Relaxed structures: SrZnIn2Sn

Films of SrZnIn2Sn with (100) faces were cut to different thicknesses. Each has the bulk's composition, and bare surfaces. The in-plane lattice was held at the bulk's, and all atoms relaxed.

SrZnIn2Sn (I4mm), relaxed in r2SCAN+D3(BJ):
{"group": "I4mm", "cell": {"a": 4.745, "c": 11.554}, "sites": [["In", "4b", 0, 0.5, 0.2446], ["Sn", "2a", 0, 0, 0.4033], ["Sr", "2a", 0, 0, 0.0026], ["Zn", "2a", 0, 0, 0.6283]]}

The (100) surface of SrZnIn2Sn (I4mm), 4.7 Å film, relaxed in r2SCAN:
10
Lattice="11.6289 0 0 0 4.7795 0 0 0 15.3682" pbc="T T F"
In 2.994 0 6.327
In 8.59 0 6.277
Zn 1.511 2.39 6.54
Sn 10.351 2.39 6.501
Sr 5.899 2.39 6.731
Sr 0.085 0 8.637
Zn 7.325 0 8.829
Sn 4.536 0 8.867
In 8.808 2.39 9.041
In 2.775 2.39 9.091

The (100) surface of SrZnIn2Sn (I4mm), 4.7 Å film, relaxed in PBEsol:
10
Lattice="11.5314 0 0 0 4.7371 0 0 0 15.3682" pbc="T T F"
In 8.491 0 6.297
In 2.994 0 6.368
Sn 10.267 2.369 6.449
Zn 1.505 2.369 6.534
Sr 5.841 2.369 6.786
Sr 0.076 0 8.583
Zn 7.271 0 8.834
Sn 4.501 0 8.92
In 8.76 2.369 9
In 2.725 2.369 9.071

The (100) surface of SrZnIn2Sn (I4mm), 4.7 Å film, relaxed in r2SCAN+D3(BJ):
10
Lattice="11.5571 0 0 0 4.7439 0 0 0 15.3682" pbc="T T F"
In 2.987 0 6.328
In 8.53 0 6.273
Zn 1.505 2.372 6.537
Sn 10.287 2.372 6.49
Sr 5.854 2.372 6.708
Sr 0.075 0 8.66
Zn 7.284 0 8.831
Sn 4.508 0 8.879
In 8.765 2.372 9.04
In 2.752 2.372 9.095

The (100) surface of SrZnIn2Sn (I4mm), 7.1 Å film, relaxed in r2SCAN:
15
Lattice="11.6289 0 0 0 4.7795 0 0 0 17.7364" pbc="T T F"
In 8.633 0 6.28
Sn 10.378 2.39 6.288
In 2.817 0 6.39
Zn 1.391 2.39 6.575
Sr 6.012 2.39 6.701
Sn 4.698 0 8.868
Zn 7.405 0 8.868
Sr 11.558 0 8.868
In 2.812 2.39 8.868
In 8.913 2.39 8.868
Sr 6.012 2.39 11.036
Zn 1.391 2.39 11.162
In 2.817 0 11.347
Sn 10.378 2.39 11.449
In 8.633 0 11.457

The (100) surface of SrZnIn2Sn (I4mm), 7.1 Å film, relaxed in PBEsol:
15
Lattice="11.5314 0 0 0 4.7371 0 0 0 17.7364" pbc="T T F"
In 8.55 0 6.321
Sn 10.286 2.369 6.294
In 2.793 0 6.43
Zn 1.383 2.369 6.578
Sr 5.963 2.369 6.741
Sn 4.661 0 8.868
Zn 7.352 0 8.868
Sr 11.457 0 8.868
In 2.797 2.369 8.868
In 8.844 2.369 8.868
Sr 5.963 2.369 10.996
Zn 1.383 2.369 11.158
In 2.793 0 11.306
In 8.55 0 11.415
Sn 10.286 2.369 11.443

The (100) surface of SrZnIn2Sn (I4mm), 7.1 Å film, relaxed in r2SCAN+D3(BJ):
15
Lattice="11.5571 0 0 0 4.7439 0 0 0 17.7364" pbc="T T F"
In 8.571 0 6.286
Sn 10.318 2.372 6.29
In 2.82 0 6.36
Zn 1.397 2.372 6.566
Sr 5.947 2.372 6.681
Sn 4.657 0 8.868
Zn 7.353 0 8.868
Sr 11.507 0 8.868
In 2.788 2.372 8.868
In 8.857 2.372 8.868
Sr 5.947 2.372 11.055
Zn 1.397 2.372 11.171
In 2.82 0 11.377
Sn 10.318 2.372 11.447
In 8.571 0 11.45

The (100) surface of SrZnIn2Sn (I4mm), 9.5 Å film, relaxed in r2SCAN:
20
Lattice="11.6289 0 0 0 4.7795 0 0 0 20.1046" pbc="T T F"
In 2.954 0 6.245
In 8.648 0 6.274
Sn 10.41 2.39 6.298
Zn 1.45 2.39 6.52
Sr 5.881 2.39 6.616
Sr 0.042 0 8.82
Zn 7.304 0 8.815
In 8.754 2.39 8.763
Sn 4.63 0 8.852
In 2.801 2.39 8.859
In 8.615 0 11.246
In 2.94 0 11.342
Zn 1.49 2.39 11.289
Sr 5.857 2.39 11.284
Sn 10.445 2.39 11.253
Sr 0.066 0 13.488
Zn 7.265 0 13.585
Sn 4.595 0 13.807
In 2.833 2.39 13.831
In 8.769 2.39 13.86

The (100) surface of SrZnIn2Sn (I4mm), 9.5 Å film, relaxed in PBEsol:
20
Lattice="11.5314 0 0 0 4.7371 0 0 0 20.1046" pbc="T T F"
In 2.928 0 6.286
In 8.56 0 6.295
Sn 10.328 2.369 6.306
Zn 1.455 2.369 6.523
Sr 5.826 2.369 6.668
Sr 0.036 0 8.837
Zn 7.251 0 8.808
In 8.687 2.369 8.764
Sn 4.595 0 8.868
In 2.764 2.369 8.876
In 8.53 0 11.229
Sn 10.361 2.369 11.236
In 2.921 0 11.34
Zn 1.485 2.369 11.296
Sr 5.802 2.369 11.267
Sr 0.06 0 13.437
Zn 7.221 0 13.581
Sn 4.562 0 13.799
In 2.794 2.369 13.809
In 8.694 2.369 13.818

The (100) surface of SrZnIn2Sn (I4mm), 9.5 Å film, relaxed in r2SCAN+D3(BJ):
20
Lattice="11.5571 0 0 0 4.7439 0 0 0 20.1046" pbc="T T F"
In 2.947 0 6.254
In 8.585 0 6.283
Sn 10.347 2.372 6.302
Zn 1.446 2.372 6.528
Sr 5.837 2.372 6.613
Sr 0.041 0 8.826
Zn 7.259 0 8.821
In 8.701 2.372 8.764
Sn 4.604 0 8.86
In 2.782 2.372 8.864
In 8.56 0 11.24
Sn 10.383 2.372 11.244
In 2.922 0 11.341
Zn 1.48 2.372 11.283
Sr 5.82 2.372 11.279
Sr 0.059 0 13.491
Zn 7.224 0 13.576
Sn 4.568 0 13.803
In 2.806 2.372 13.822
In 8.726 2.372 13.85
